Relaxed structures from a DFT study of an adlayer of NiCp on Ni/Si-terminated NiSi(111)

They can include metastable forms and reference structures, such as a clean host or a free molecule. Learned potentials proposed many of the starting structures, and made any amorphous part.

A slab (C10H10Ni44Si48), relaxed in rev-vdW-DF2 with the first 51 atoms held:
112
Lattice="12.2077 0 0 -3.6401 9.4845 0 0 0 27.5" pbc="T T F"
Si 10.925 0.632 6
Si 5.643 3.794 6
Si 0.36 6.955 6
Ni 10.224 2.833 6.214
Ni 4.942 5.995 6.214
Ni -0.341 9.156 6.214
Si 5.426 0.475 6.349
Si 0.144 3.637 6.349
Si 7.069 6.798 6.349
Si 1.746 1.488 6.425
Si 8.671 4.65 6.425
Si 3.389 7.811 6.425
Ni 3.874 2.291 6.56
Ni -1.409 5.453 6.56
Ni 5.516 8.614 6.56
Si 8.455 1.331 6.774
Si 3.172 4.492 6.774
Si -2.11 7.654 6.774
Ni 6.365 2.25 7.511
Ni 1.083 5.412 7.511
Ni 8.008 8.573 7.511
Ni -0.119 1.743 7.78
Ni 6.806 4.905 7.78
Ni 1.523 8.066 7.78
Si 9.998 2.662 8.517
Si 4.716 5.824 8.517
Si -0.567 8.985 8.517
Ni 2.372 1.702 8.731
Ni 9.297 4.863 8.731
Ni 4.015 8.025 8.731
Si 6.102 0.357 8.942
Si 4.499 2.505 8.866
Si 0.82 3.518 8.942
Si -0.783 5.667 8.866
Si 7.745 6.68 8.942
Si 6.142 8.828 8.866
Ni 8.229 1.16 9.077
Ni 2.947 4.321 9.077
Ni -2.336 7.483 9.077
Si 0.603 0.2 9.291
Si 7.528 3.361 9.291
Si 2.246 6.522 9.291
Ni 10.721 1.119 10.028
Ni 5.438 4.28 10.028
Ni 0.156 7.441 10.028
Ni 4.236 0.612 10.296
Ni -1.046 3.773 10.296
Ni 5.879 6.934 10.296
Si 2.147 1.531 11.033
Si 9.072 4.692 11.033
Si 3.789 7.854 11.033
Ni 8.376 6.871 11.211
Ni 6.718 0.551 11.28
Ni 1.432 3.731 11.266
Si 8.855 1.344 11.408
Si 3.569 4.497 11.41
Si -1.701 7.65 11.419
Si 5.197 2.365 11.485
Si -0.112 5.525 11.533
Si 6.838 8.685 11.469
Ni 0.389 0.012 11.581
Ni 7.315 3.169 11.565
Ni 2.025 6.331 11.569
Si -0.315 2.226 11.789
Si 6.612 5.396 11.785
Si 1.297 8.54 11.783
Ni -0.811 9.453 12.526
Ni 9.753 3.146 12.565
Ni 4.466 6.294 12.561
Ni 3.298 2.572 12.797
Ni 4.941 8.902 12.789
Ni -1.999 5.79 12.903
Si 8.159 6.644 13.615
Si 6.571 0.292 13.711
Ni 5.748 2.549 13.742
Si 1.301 3.447 13.707
Ni 7.349 8.874 13.714
Ni 0.466 5.711 13.771
Si 7.866 3.436 13.876
Si 2.593 6.602 13.878
Si 0.92 0.058 13.962
Si 9.507 1.206 13.977
Ni -0.496 1.887 13.992
Si 4.205 4.36 13.987
Ni 6.359 5.111 13.979
Ni 1.101 8.278 13.99
Si -1.083 7.601 14.055
Si 4.138 0.958 14.22
Si -1.114 4.072 14.257
Si 5.798 7.294 14.288
Ni 7.682 1.629 15.3
Ni 2.381 4.814 15.309
H 1.392 2.574 16.845
H 3.695 8.695 16.823
C 7.499 0.28 16.94
H 9.738 0.457 16.907
H 4.037 3.148 16.92
C 8.764 0.938 16.967
C 1.833 3.563 16.952
C 3.224 3.867 16.987
H 5.414 1.093 17.055
C 6.485 1.28 17.07
C 8.527 2.347 17.129
C 1.114 4.796 17.07
H 0.032 4.905 17.058
C 3.363 5.292 17.131
C 7.121 2.55 17.202
H 9.293 3.118 17.175
H 4.304 5.837 17.172
C 2.057 5.855 17.197
H 6.622 3.513 17.281
H 1.814 6.912 17.271

A slab (C15H15Ni45Si48), relaxed in rev-vdW-DF2 with the first 51 atoms held:
123
Lattice="12.2077 0 0 -3.6401 9.4845 0 0 0 27.5" pbc="T T F"
Si 10.925 0.632 6
Si 5.643 3.794 6
Si 0.36 6.955 6
Ni 10.224 2.833 6.214
Ni 4.942 5.995 6.214
Ni -0.341 9.156 6.214
Si 5.426 0.475 6.349
Si 0.144 3.637 6.349
Si 7.069 6.798 6.349
Si 1.746 1.488 6.425
Si 8.671 4.65 6.425
Si 3.389 7.811 6.425
Ni 3.874 2.291 6.56
Ni -1.409 5.453 6.56
Ni 5.516 8.614 6.56
Si 8.455 1.331 6.774
Si 3.172 4.492 6.774
Si -2.11 7.654 6.774
Ni 6.365 2.25 7.511
Ni 1.083 5.412 7.511
Ni 8.008 8.573 7.511
Ni -0.119 1.743 7.78
Ni 6.806 4.905 7.78
Ni 1.523 8.066 7.78
Si 9.998 2.662 8.517
Si 4.716 5.824 8.517
Si -0.567 8.985 8.517
Ni 2.372 1.702 8.731
Ni 9.297 4.863 8.731
Ni 4.015 8.025 8.731
Si 6.102 0.357 8.942
Si 4.499 2.505 8.866
Si 0.82 3.518 8.942
Si -0.783 5.667 8.866
Si 7.745 6.68 8.942
Si 6.142 8.828 8.866
Ni 8.229 1.16 9.077
Ni 2.947 4.321 9.077
Ni -2.336 7.483 9.077
Si 0.603 0.2 9.291
Si 7.528 3.361 9.291
Si 2.246 6.522 9.291
Ni 10.721 1.119 10.028
Ni 5.438 4.28 10.028
Ni 0.156 7.441 10.028
Ni 4.236 0.612 10.296
Ni -1.046 3.773 10.296
Ni 5.879 6.934 10.296
Si 2.147 1.531 11.033
Si 9.072 4.692 11.033
Si 3.789 7.854 11.033
Ni 6.72 0.558 11.264
Ni 1.438 3.72 11.263
Ni 8.363 6.881 11.263
Si 8.854 1.336 11.408
Si 3.572 4.498 11.409
Si -1.711 7.659 11.408
Si 5.195 2.363 11.5
Si -0.087 5.525 11.5
Si 6.838 8.686 11.501
Ni 0.389 0.014 11.573
Ni 7.314 3.175 11.572
Ni 2.031 6.337 11.572
Si -0.329 2.228 11.781
Si 6.595 5.39 11.781
Si 1.313 8.551 11.781
Ni 9.743 3.138 12.561
Ni 4.46 6.3 12.561
Ni -0.823 9.461 12.561
Ni 3.296 2.581 12.809
Ni -1.986 5.741 12.809
Ni 4.938 8.903 12.809
Si 6.553 0.314 13.692
Si 1.271 3.475 13.691
Si 8.193 6.636 13.689
Ni 5.738 2.569 13.763
Ni 0.457 5.73 13.762
Ni 7.38 8.891 13.764
Si 0.942 0.283 13.89
Si 7.867 3.449 13.887
Si 2.585 6.611 13.888
Si 9.492 1.213 13.985
Ni -0.551 1.967 13.986
Si 4.208 4.375 13.988
Ni 6.372 5.13 13.986
Si -1.072 7.536 13.985
Ni 1.091 8.292 13.986
Si 4.119 0.972 14.28
Si -1.16 4.131 14.28
Si 5.762 7.294 14.281
Ni 7.663 1.635 15.306
Ni 2.38 4.798 15.307
Ni -2.902 7.95 15.306
H -2.046 5.71 16.844
H 5.807 0.113 16.916
H 3.307 2.606 16.872
H 0.648 3.108 16.883
H 7.525 6.31 16.882
H 4.769 8.853 16.87
C 8.033 0.385 16.981
C 6.665 0.776 17.006
C 2.84 3.584 16.981
C 1.441 3.846 16.986
C -2.476 6.703 16.967
C 8.345 7.018 16.986
C 8.826 1.578 17.065
H 9.912 1.633 17.066
C 6.607 2.201 17.136
C 3.518 4.845 17.086
H 4.595 4.998 17.099
C 1.251 5.259 17.12
H 0.294 5.771 17.148
C -1.75 7.937 17.075
H -0.668 8.049 17.084
C 8.208 8.436 17.133
C 7.938 2.695 17.181
H 5.702 2.8 17.171
C 2.53 5.873 17.193
C -2.698 9.001 17.198
H 7.27 8.981 17.172
H 1.184 0.572 17.297
H 8.236 3.737 17.265
H 2.728 6.939 17.282

A slab (C15H15Ni45Si48), relaxed in rev-vdW-DF2 with the first 51 atoms held:
123
Lattice="12.2077 0 0 -3.6401 9.4845 0 0 0 27.5" pbc="T T F"
Si 10.925 0.632 6
Si 5.643 3.794 6
Si 0.36 6.955 6
Ni 10.224 2.833 6.214
Ni 4.942 5.995 6.214
Ni -0.341 9.156 6.214
Si 5.426 0.475 6.349
Si 0.144 3.637 6.349
Si 7.069 6.798 6.349
Si 1.746 1.488 6.425
Si 8.671 4.65 6.425
Si 3.389 7.811 6.425
Ni 3.874 2.291 6.56
Ni -1.409 5.453 6.56
Ni 5.516 8.614 6.56
Si 8.455 1.331 6.774
Si 3.172 4.492 6.774
Si -2.11 7.654 6.774
Ni 6.365 2.25 7.511
Ni 1.083 5.412 7.511
Ni 8.008 8.573 7.511
Ni -0.119 1.743 7.78
Ni 6.806 4.905 7.78
Ni 1.523 8.066 7.78
Si 9.998 2.662 8.517
Si 4.716 5.824 8.517
Si -0.567 8.985 8.517
Ni 2.372 1.702 8.731
Ni 9.297 4.863 8.731
Ni 4.015 8.025 8.731
Si 6.102 0.357 8.942
Si 4.499 2.505 8.866
Si 0.82 3.518 8.942
Si -0.783 5.667 8.866
Si 7.745 6.68 8.942
Si 6.142 8.828 8.866
Ni 8.229 1.16 9.077
Ni 2.947 4.321 9.077
Ni -2.336 7.483 9.077
Si 0.603 0.2 9.291
Si 7.528 3.361 9.291
Si 2.246 6.522 9.291
Ni 10.721 1.119 10.028
Ni 5.438 4.28 10.028
Ni 0.156 7.441 10.028
Ni 4.236 0.612 10.296
Ni -1.046 3.773 10.296
Ni 5.879 6.934 10.296
Si 2.147 1.531 11.033
Si 9.072 4.692 11.033
Si 3.789 7.854 11.033
Ni 6.72 0.557 11.264
Ni 1.437 3.719 11.264
Ni 8.363 6.88 11.263
Si 8.854 1.334 11.407
Si 3.571 4.496 11.406
Si -1.711 7.658 11.407
Si 5.196 2.363 11.496
Si -0.086 5.524 11.497
Si 6.839 8.686 11.497
Ni 0.39 0.013 11.573
Ni 7.315 3.174 11.573
Ni 2.032 6.336 11.573
Si -0.329 2.227 11.783
Si 6.596 5.389 11.782
Si 1.314 8.55 11.783
Ni 9.744 3.135 12.56
Ni 4.461 6.297 12.559
Ni -0.822 9.459 12.56
Ni 3.299 2.576 12.809
Ni -1.984 5.738 12.809
Ni 4.941 8.899 12.81
Si 6.554 0.304 13.69
Si 1.272 3.465 13.691
Si 8.196 6.627 13.689
Ni 5.744 2.559 13.756
Ni 0.462 5.72 13.757
Ni 7.386 8.882 13.758
Si 0.943 0.275 13.895
Si 7.868 3.438 13.893
Si 2.586 6.599 13.893
Si 9.496 1.208 13.979
Ni -0.549 1.961 13.99
Si 4.214 4.369 13.976
Ni 6.376 5.123 13.988
Si -1.068 7.53 13.978
Ni 1.094 8.285 13.989
Si 4.123 0.965 14.28
Si -1.159 4.126 14.279
Si 5.765 7.288 14.281
Ni 7.665 1.623 15.306
Ni 2.386 4.783 15.305
Ni -2.898 7.94 15.305
H 9.588 0.183 16.832
H 1.919 2.344 16.761
H 4.389 3.457 16.838
H 8.683 5.529 16.755
H -0.986 6.474 16.822
H 3.417 8.696 16.761
C 7.346 0.25 16.912
C 8.675 0.763 16.938
C 2.146 3.397 16.914
C 3.444 3.984 16.94
C 8.981 6.564 16.909
C -1.893 7.063 16.933
H 5.366 1.284 17.093
C 6.452 1.352 17.093
C 8.598 2.184 17.146
H 0.112 4.32 17.088
C 1.192 4.447 17.092
C 3.288 5.399 17.148
H 7.013 7.615 17.099
C 8.098 7.674 17.096
C -1.955 8.485 17.144
H 9.448 2.862 17.198
H 4.1 6.122 17.202
H -1.098 9.155 17.195
C 7.225 2.537 17.256
C 1.898 5.675 17.254
C -3.325 8.852 17.258
H -0.066 0.378 17.385
H 6.834 3.545 17.38
H 1.452 6.66 17.377

A slab (C15H15Ni45Si48), relaxed in rev-vdW-DF2 with the first 51 atoms held:
123
Lattice="12.2077 0 0 -3.6401 9.4845 0 0 0 27.5" pbc="T T F"
Si 10.925 0.632 6
Si 5.643 3.794 6
Si 0.36 6.955 6
Ni 10.224 2.833 6.214
Ni 4.942 5.995 6.214
Ni -0.341 9.156 6.214
Si 5.426 0.475 6.349
Si 0.144 3.637 6.349
Si 7.069 6.798 6.349
Si 1.746 1.488 6.425
Si 8.671 4.65 6.425
Si 3.389 7.811 6.425
Ni 3.874 2.291 6.56
Ni -1.409 5.453 6.56
Ni 5.516 8.614 6.56
Si 8.455 1.331 6.774
Si 3.172 4.492 6.774
Si -2.11 7.654 6.774
Ni 6.365 2.25 7.511
Ni 1.083 5.412 7.511
Ni 8.008 8.573 7.511
Ni -0.119 1.743 7.78
Ni 6.806 4.905 7.78
Ni 1.523 8.066 7.78
Si 9.998 2.662 8.517
Si 4.716 5.824 8.517
Si -0.567 8.985 8.517
Ni 2.372 1.702 8.731
Ni 9.297 4.863 8.731
Ni 4.015 8.025 8.731
Si 6.102 0.357 8.942
Si 4.499 2.505 8.866
Si 0.82 3.518 8.942
Si -0.783 5.667 8.866
Si 7.745 6.68 8.942
Si 6.142 8.828 8.866
Ni 8.229 1.16 9.077
Ni 2.947 4.321 9.077
Ni -2.336 7.483 9.077
Si 0.603 0.2 9.291
Si 7.528 3.361 9.291
Si 2.246 6.522 9.291
Ni 10.721 1.119 10.028
Ni 5.438 4.28 10.028
Ni 0.156 7.441 10.028
Ni 4.236 0.612 10.296
Ni -1.046 3.773 10.296
Ni 5.879 6.934 10.296
Si 2.147 1.531 11.033
Si 9.072 4.692 11.033
Si 3.789 7.854 11.033
Ni 6.721 0.563 11.264
Ni 1.439 3.725 11.265
Ni 8.364 6.886 11.265
Si 8.847 1.331 11.405
Si 3.565 4.494 11.405
Si -1.718 7.655 11.406
Si 5.168 2.371 11.486
Si -0.114 5.533 11.487
Si 6.811 8.694 11.487
Ni 0.379 0.02 11.598
Ni 7.304 3.18 11.597
Ni 2.022 6.342 11.598
Si -0.296 2.222 11.788
Si 6.629 5.384 11.788
Si 1.346 8.545 11.788
Ni 9.803 3.107 12.453
Ni 4.52 6.27 12.455
Ni -0.763 9.431 12.455
Ni 3.275 2.606 12.868
Ni -2.007 5.766 12.869
Ni 4.918 8.928 12.868
Si 6.522 0.325 13.639
Si 1.239 3.486 13.64
Si 8.165 6.646 13.641
Ni 5.735 2.503 13.733
Ni 0.453 5.664 13.735
Ni 7.379 8.825 13.734
Si 9.538 1.25 14.012
Ni -0.494 1.873 13.991
Si 7.926 3.141 13.954
Si 4.255 4.413 14.012
Ni 6.431 5.036 13.991
Si 2.644 6.305 13.957
Si -1.028 7.574 14.014
Ni 1.148 8.198 13.992
Si -2.638 9.467 13.957
Si 4.08 0.922 14.211
Si -1.203 4.081 14.211
Si 5.723 7.244 14.212
Ni 1.982 1.79 15.124
Ni 8.902 4.943 15.124
Ni 3.623 8.111 15.123
H 6.427 0.991 16.727
H 1.042 4.105 16.745
H 8.072 7.298 16.742
H 9.03 0.286 16.805
H 3.677 3.533 16.802
C 8.449 6.282 16.848
H -1.537 6.578 16.819
C 3.17 9.463 16.841
H -0.329 1.766 16.932
C 0.752 1.883 16.938
C 2.862 2.815 16.876
C 1.476 3.112 16.851
H 6.571 5.038 16.914
C 7.656 5.096 16.926
C 9.816 5.907 16.885
H 1.298 8.21 16.919
C 2.383 8.272 16.928
C 4.539 9.095 16.877
C 1.699 0.818 16.991
C 3.011 1.395 16.959
C 8.541 3.978 16.984
C 9.883 4.479 16.964
C 3.274 7.16 16.992
C 4.614 7.669 16.966
H 3.947 0.858 17.088
H 8.25 2.934 17.071
H -1.423 3.887 17.094
H 2.989 6.115 17.087
H 5.52 7.085 17.099
H -2.17 9.243 17.084

A slab (C20H20Ni46Si48), relaxed in rev-vdW-DF2 with the first 51 atoms held:
134
Lattice="12.2077 0 0 -3.6401 9.4845 0 0 0 27.5" pbc="T T F"
Si 10.925 0.632 6
Si 5.643 3.794 6
Si 0.36 6.955 6
Ni 10.224 2.833 6.214
Ni 4.942 5.995 6.214
Ni -0.341 9.156 6.214
Si 5.426 0.475 6.349
Si 0.144 3.637 6.349
Si 7.069 6.798 6.349
Si 1.746 1.488 6.425
Si 8.671 4.65 6.425
Si 3.389 7.811 6.425
Ni 3.874 2.291 6.56
Ni -1.409 5.453 6.56
Ni 5.516 8.614 6.56
Si 8.455 1.331 6.774
Si 3.172 4.492 6.774
Si -2.11 7.654 6.774
Ni 6.365 2.25 7.511
Ni 1.083 5.412 7.511
Ni 8.008 8.573 7.511
Ni -0.119 1.743 7.78
Ni 6.806 4.905 7.78
Ni 1.523 8.066 7.78
Si 9.998 2.662 8.517
Si 4.716 5.824 8.517
Si -0.567 8.985 8.517
Ni 2.372 1.702 8.731
Ni 9.297 4.863 8.731
Ni 4.015 8.025 8.731
Si 6.102 0.357 8.942
Si 4.499 2.505 8.866
Si 0.82 3.518 8.942
Si -0.783 5.667 8.866
Si 7.745 6.68 8.942
Si 6.142 8.828 8.866
Ni 8.229 1.16 9.077
Ni 2.947 4.321 9.077
Ni -2.336 7.483 9.077
Si 0.603 0.2 9.291
Si 7.528 3.361 9.291
Si 2.246 6.522 9.291
Ni 10.721 1.119 10.028
Ni 5.438 4.28 10.028
Ni 0.156 7.441 10.028
Ni 4.236 0.612 10.296
Ni -1.046 3.773 10.296
Ni 5.879 6.934 10.296
Si 2.147 1.531 11.033
Si 9.072 4.692 11.033
Si 3.789 7.854 11.033
Ni 6.696 0.566 11.262
Ni 1.435 3.723 11.29
Ni 8.36 6.896 11.296
Si 8.834 1.314 11.392
Si 3.579 4.527 11.405
Si -0.091 5.539 11.441
Si -1.694 7.66 11.428
Si 5.201 2.39 11.463
Si 6.823 8.685 11.475
Ni 7.353 3.182 11.594
Ni 2.022 6.324 11.556
Ni -3.237 9.475 11.562
Si -0.303 2.212 11.773
Si 6.588 5.387 11.769
Si 1.33 8.549 11.818
Ni 9.773 3.084 12.504
Ni 4.423 6.288 12.649
Ni -0.81 9.463 12.592
Ni 3.315 2.622 12.776
Ni -1.964 5.704 12.757
Ni 4.932 8.891 12.852
Si 6.543 0.294 13.696
Ni 5.879 2.531 13.667
Ni 0.404 5.659 13.745
Si 8.25 6.521 13.7
Ni 7.466 8.764 13.685
Si 1.279 3.45 13.768
Si 0.963 0.202 13.928
Si 9.626 1.101 13.852
Si 2.463 6.477 13.887
Ni -0.509 1.908 13.961
Si 7.985 3.468 14.006
Si 4.331 4.323 13.983
Ni 6.432 5.085 13.971
Si -1.081 7.49 14.008
Ni 1.042 8.301 14.034
Si 4.152 1.067 14.225
Si -1.196 4.087 14.257
Si 5.795 7.273 14.341
Ni 3.728 7.987 14.917
Ni 3.065 2.967 15.28
Ni -2.898 7.858 15.35
Ni 9.594 2.692 15.513
H 8.842 0.098 16.485
H -1.795 5.559 16.569
H 7.707 5.82 16.555
H 2.821 6.499 16.587
H 0.742 2.202 16.749
C 9.1 1.106 16.806
H 7.115 2.139 16.78
C -2.359 6.452 16.824
C 8.431 6.586 16.823
C 3.334 7.432 16.849
C 1.762 2.532 16.916
H 2.939 0.615 16.977
C 2.921 1.7 16.995
C 8.179 2.185 16.989
C 2.186 3.888 17.01
H 1.539 4.762 16.971
H 1.559 8.826 16.994
H 11.31 0.999 17.108
C 10.397 1.577 17.17
C 4.063 2.55 17.156
C 3.612 3.896 17.154
C -1.803 7.719 17.187
C 8.111 7.925 17.21
H 5.089 2.211 17.26
H 4.235 4.778 17.265
H -0.739 7.926 17.292
H 7.102 8.314 17.323
C 2.53 8.526 17.388
C 8.905 3.312 17.467
C -2.881 8.614 17.451
C 10.281 2.94 17.563
H 5.303 6.612 17.633
H 8.488 4.274 17.737
C 4.506 7.349 17.727
H 0.863 0.151 17.803
H -1.112 3.583 17.891
C 3.192 9.071 18.467
C 4.418 8.338 18.678
H 6.494 0.427 19.074
H 5.151 8.552 19.456

A slab (C20H20Ni46Si48), relaxed in rev-vdW-DF2 with the first 51 atoms held:
134
Lattice="12.2077 0 0 -3.6401 9.4845 0 0 0 27.5" pbc="T T F"
Si 10.925 0.632 6
Si 5.643 3.794 6
Si 0.36 6.955 6
Ni 10.224 2.833 6.214
Ni 4.942 5.995 6.214
Ni -0.341 9.156 6.214
Si 5.426 0.475 6.349
Si 0.144 3.637 6.349
Si 7.069 6.798 6.349
Si 1.746 1.488 6.425
Si 8.671 4.65 6.425
Si 3.389 7.811 6.425
Ni 3.874 2.291 6.56
Ni -1.409 5.453 6.56
Ni 5.516 8.614 6.56
Si 8.455 1.331 6.774
Si 3.172 4.492 6.774
Si -2.11 7.654 6.774
Ni 6.365 2.25 7.511
Ni 1.083 5.412 7.511
Ni 8.008 8.573 7.511
Ni -0.119 1.743 7.78
Ni 6.806 4.905 7.78
Ni 1.523 8.066 7.78
Si 9.998 2.662 8.517
Si 4.716 5.824 8.517
Si -0.567 8.985 8.517
Ni 2.372 1.702 8.731
Ni 9.297 4.863 8.731
Ni 4.015 8.025 8.731
Si 6.102 0.357 8.942
Si 4.499 2.505 8.866
Si 0.82 3.518 8.942
Si -0.783 5.667 8.866
Si 7.745 6.68 8.942
Si 6.142 8.828 8.866
Ni 8.229 1.16 9.077
Ni 2.947 4.321 9.077
Ni -2.336 7.483 9.077
Si 0.603 0.2 9.291
Si 7.528 3.361 9.291
Si 2.246 6.522 9.291
Ni 10.721 1.119 10.028
Ni 5.438 4.28 10.028
Ni 0.156 7.441 10.028
Ni 4.236 0.612 10.296
Ni -1.046 3.773 10.296
Ni 5.879 6.934 10.296
Si 2.147 1.531 11.033
Si 9.072 4.692 11.033
Si 3.789 7.854 11.033
Ni 1.416 3.721 11.23
Ni 6.722 0.572 11.283
Ni 8.355 6.889 11.285
Si 8.873 1.344 11.428
Si 3.553 4.481 11.377
Si -1.701 7.713 11.402
Si 6.823 8.704 11.437
Si 5.192 2.365 11.474
Si -0.077 5.558 11.457
Ni 7.335 3.157 11.568
Ni 2.068 6.352 11.596
Ni -3.263 9.482 11.55
Si 6.617 5.374 11.774
Si 1.296 8.555 11.773
Si -0.321 2.213 11.891
Ni 4.488 6.244 12.481
Ni 9.769 3.135 12.615
Ni -1.981 5.809 12.745
Ni -0.888 9.472 12.695
Ni 3.313 2.588 12.817
Ni 4.948 8.884 12.767
Si 1.306 3.529 13.586
Si 6.597 0.234 13.692
Ni 5.803 2.478 13.698
Ni 0.617 5.728 13.675
Si 8.178 6.61 13.741
Ni 7.295 8.795 13.731
Si 0.781 0.11 13.887
Si 7.878 3.376 13.935
Si 4.296 4.314 13.902
Si 9.477 1.187 14.022
Ni 6.395 5.077 13.959
Si 2.736 6.637 14.044
Si -0.952 7.477 13.999
Ni 1.155 8.249 13.972
Ni -0.589 2.034 14.241
Si -1.122 4.293 14.162
Si 4.168 0.963 14.332
Si 5.664 7.247 14.268
Ni 2.052 1.716 14.809
Ni -2.231 6.065 15.249
Ni 7.649 1.564 15.37
Ni 4.295 5.912 15.614
H 1.301 3.707 16.293
C -0.334 2.174 16.401
C 1.051 2.653 16.4
H 2.447 8.911 16.432
H 11.062 2.877 16.562
H 7.529 5.516 16.641
H 3.527 3.426 16.671
H 5.151 8.828 16.668
C 6.733 0.238 16.761
C 8.563 5.76 16.847
H 8.548 7.989 16.771
C 8.152 0.195 16.887
C 9.107 7.071 16.904
C 1.863 1.649 16.996
H 9.515 3.759 16.994
C 3.821 4.413 17.004
C 9.629 4.835 16.988
C -0.31 0.912 17.106
C 6.295 1.543 17.147
H 6.035 4.218 17.094
C -1.683 6.958 17.106
H 5.263 1.882 17.162
C 5.161 4.835 17.246
H 1.877 5.547 17.155
C -1.361 5.576 17.161
H -0.973 7.778 17.181
H 11.029 0.287 17.301
C 8.581 1.478 17.348
H -0.375 5.149 17.324
C 2.959 5.525 17.253
H 2.881 1.766 17.359
C 0.985 0.61 17.458
C 7.434 2.293 17.528
H 9.599 1.752 17.598
C 5.13 6.204 17.625
C 3.767 6.624 17.643
H 7.452 3.302 17.927
H 5.991 6.822 17.873
H 3.409 7.605 17.929
H -2.329 9.229 18.023

A slab (C20H20Ni46Si48), relaxed in rev-vdW-DF2 with the first 51 atoms held:
134
Lattice="12.2077 0 0 -3.6401 9.4845 0 0 0 27.5" pbc="T T F"
Si 10.925 0.632 6
Si 5.643 3.794 6
Si 0.36 6.955 6
Ni 10.224 2.833 6.214
Ni 4.942 5.995 6.214
Ni -0.341 9.156 6.214
Si 5.426 0.475 6.349
Si 0.144 3.637 6.349
Si 7.069 6.798 6.349
Si 1.746 1.488 6.425
Si 8.671 4.65 6.425
Si 3.389 7.811 6.425
Ni 3.874 2.291 6.56
Ni -1.409 5.453 6.56
Ni 5.516 8.614 6.56
Si 8.455 1.331 6.774
Si 3.172 4.492 6.774
Si -2.11 7.654 6.774
Ni 6.365 2.25 7.511
Ni 1.083 5.412 7.511
Ni 8.008 8.573 7.511
Ni -0.119 1.743 7.78
Ni 6.806 4.905 7.78
Ni 1.523 8.066 7.78
Si 9.998 2.662 8.517
Si 4.716 5.824 8.517
Si -0.567 8.985 8.517
Ni 2.372 1.702 8.731
Ni 9.297 4.863 8.731
Ni 4.015 8.025 8.731
Si 6.102 0.357 8.942
Si 4.499 2.505 8.866
Si 0.82 3.518 8.942
Si -0.783 5.667 8.866
Si 7.745 6.68 8.942
Si 6.142 8.828 8.866
Ni 8.229 1.16 9.077
Ni 2.947 4.321 9.077
Ni -2.336 7.483 9.077
Si 0.603 0.2 9.291
Si 7.528 3.361 9.291
Si 2.246 6.522 9.291
Ni 10.721 1.119 10.028
Ni 5.438 4.28 10.028
Ni 0.156 7.441 10.028
Ni 4.236 0.612 10.296
Ni -1.046 3.773 10.296
Ni 5.879 6.934 10.296
Si 2.147 1.531 11.033
Si 9.072 4.692 11.033
Si 3.789 7.854 11.033
Ni 1.438 3.715 11.236
Ni 6.714 0.578 11.314
Ni 8.345 6.881 11.329
Si 8.869 1.333 11.432
Si 3.57 4.478 11.435
Si -1.726 7.666 11.367
Si 6.847 8.709 11.434
Si 5.144 2.355 11.498
Ni 7.302 3.132 11.533
Si -0.084 5.536 11.48
Ni 0.389 0.029 11.595
Ni 2.057 6.326 11.587
Si -0.308 2.235 11.807
Si 6.6 5.359 11.772
Si 1.348 8.546 11.778
Ni 4.462 6.265 12.54
Ni -0.774 9.435 12.475
Ni 9.761 3.137 12.572
Ni -1.978 5.796 12.802
Ni 4.969 8.889 12.752
Ni 3.242 2.576 12.929
Si 1.214 3.528 13.623
Ni 5.775 2.449 13.693
Ni 0.491 5.735 13.732
Ni 7.408 8.82 13.719
Si 6.628 0.223 13.776
Si 7.863 3.385 13.81
Si 0.972 0.103 13.927
Si 8.25 6.547 13.853
Si -1.009 7.594 13.937
Si 9.489 1.145 14.046
Ni -0.572 1.935 14.019
Si 4.295 4.285 13.979
Ni 6.395 5.076 13.967
Si 2.612 6.544 14.001
Ni 1.144 8.27 13.988
Si 5.82 7.27 14.129
Si -1.185 4.176 14.233
Si 4.048 0.917 14.313
Ni 1.85 1.838 15.179
Ni 7.661 1.684 15.362
Ni -2 6.064 15.362
Ni 4.368 6.035 15.483
H 1.179 4.394 16.398
H 5.179 8.538 16.443
H -1.096 8.555 16.521
H 6.942 4.196 16.559
C 1.41 3.37 16.681
H 2.582 7.785 16.712
H -0.62 2.393 16.792
H 9.479 3.296 16.793
H 3.636 3.389 16.789
C -1.459 7.573 16.802
C 4.825 7.572 16.787
H 8.509 7.823 16.84
C 0.462 2.318 16.868
C 2.709 2.834 16.881
C 7.245 3.198 16.863
C 8.58 2.718 16.97
H 0.445 6.427 16.995
C 3.455 7.189 16.968
C 9.38 7.188 16.987
H 5.284 2.131 17.056
C 6.368 2.103 17.094
C -0.638 6.447 17.077
C 1.181 1.131 17.161
C 2.574 1.442 17.17
C 8.527 1.327 17.293
C 5.638 6.485 17.259
H 6.723 6.467 17.253
H 0.738 0.168 17.379
H 3.383 0.763 17.427
C 7.156 0.954 17.379
C -1.489 5.359 17.405
C 9.365 5.82 17.365
H 9.389 0.699 17.5
H 8.493 5.233 17.628
C 3.441 5.894 17.558
H -1.157 4.37 17.707
C 4.782 5.465 17.735
H 3.134 9.467 17.664
H 2.555 5.341 17.853
H 5.1 4.517 18.161
